Relaxed crystal structures

Ra8ZrTi7O24 (I4mm), relaxed in r2SCAN:
{"group": "I4mm", "cell": {"a": 8.06, "c": 17.243}, "sites": [["Ra", "8c", 0.2453, 0.2453, 0], ["Ra", "8c", 0.2481, 0.2481, 0.2528], ["Zr", "2a", 0, 0, 0.6278], ["Ti", "2a", 0, 0, 0.1343], ["Ti", "2a", 0, 0, 0.3843], ["Ti", "2a", 0, 0, 0.8764], ["Ti", "4b", 0, 0.5, 0.1335], ["Ti", "4b", 0, 0.5, 0.3817], ["O", "2a", 0, 0, 0.2379], ["O", "2a", 0, 0, 0.4897], ["O", "2a", 0, 0, 0.7439], ["O", "2a", 0, 0, 0.9812], ["O", "4b", 0, 0.5, 0.2374], ["O", "4b", 0, 0.5, 0.4847], ["O", "8d", 0.2482, 0, 0.1209], ["O", "8d", 0.2477, 0, 0.3711], ["O", "8d", 0.2521, 0, 0.8689], ["O", "8d", 0.2597, 0, 0.618]]}

Sr8ZrTi7O24 (I4mm), relaxed in r2SCAN:
{"group": "I4mm", "cell": {"a": 7.869, "c": 15.84}, "sites": [["Sr", "8c", 0.2451, 0.2451, 0], ["Sr", "8c", 0.2462, 0.2462, 0.2533], ["Zr", "2a", 0, 0, 0.6243], ["Ti", "2a", 0, 0, 0.1261], ["Ti", "2a", 0, 0, 0.3743], ["Ti", "2a", 0, 0, 0.8761], ["Ti", "4b", 0, 0.5, 0.129], ["Ti", "4b", 0, 0.5, 0.3786], ["O", "2a", 0, 0, 0.2462], ["O", "2a", 0, 0, 0.4917], ["O", "2a", 0, 0, 0.7527], ["O", "2a", 0, 0, 0.9977], ["O", "4b", 0, 0.5, 0.2466], ["O", "4b", 0, 0.5, 0.4951], ["O", "8d", 0.2492, 0, 0.1221], ["O", "8d", 0.2501, 0, 0.3696], ["O", "8d", 0.2502, 0, 0.8736], ["O", "8d", 0.259, 0, 0.6192]]}

Ba8HfTi7O24 (I4mm), relaxed in r2SCAN+U:
{"group": "I4mm", "cell": {"a": 8.018, "c": 16.334}, "sites": [["Ba", "8c", 0.246, 0.246, 0], ["Ba", "8c", 0.2483, 0.2483, 0.2524], ["Hf", "2a", 0, 0, 0.626], ["Ti", "2a", 0, 0, 0.13], ["Ti", "2a", 0, 0, 0.3787], ["Ti", "2a", 0, 0, 0.8769], ["Ti", "4b", 0, 0.5, 0.1314], ["Ti", "4b", 0, 0.5, 0.3805], ["O", "2a", 0, 0, 0.2445], ["O", "2a", 0, 0, 0.4932], ["O", "2a", 0, 0, 0.7507], ["O", "2a", 0, 0, 0.9934], ["O", "4b", 0, 0.5, 0.2442], ["O", "4b", 0, 0.5, 0.4925], ["O", "8d", 0.2489, 0, 0.1226], ["O", "8d", 0.249, 0, 0.3719], ["O", "8d", 0.251, 0, 0.8725], ["O", "8d", 0.2579, 0, 0.621]]}
